Relaxed surfaces of CaIrSi (P4/nmm)

Miller indices refer to the conventional cell with roughly a = 4.2 Å, c = 6.7 Å. A slab's termination, or an adsorbate's site, needn't be the most stable one. Unless it was free, the lattice is the bulk crystal's, which may come from another functional.

A (001) slab (4 Ca, 4 Ir and 4 Si atoms), relaxed in r2SCAN:
12
Lattice="4.1097 0 0 0 4.1097 0 0 0 26.6243" pbc="T T F"
Ca 3.082 3.082 7.499
Si 1.027 1.027 8.531
Ir 3.082 1.027 9.806
Ir 1.027 3.082 9.806
Si 3.082 3.082 11.096
Ca 1.027 1.027 12.131
Ca 3.082 3.082 14.493
Si 1.027 1.027 15.529
Ir 3.082 1.027 16.818
Ir 1.027 3.082 16.818
Si 3.082 3.082 18.093
Ca 1.027 1.027 19.126
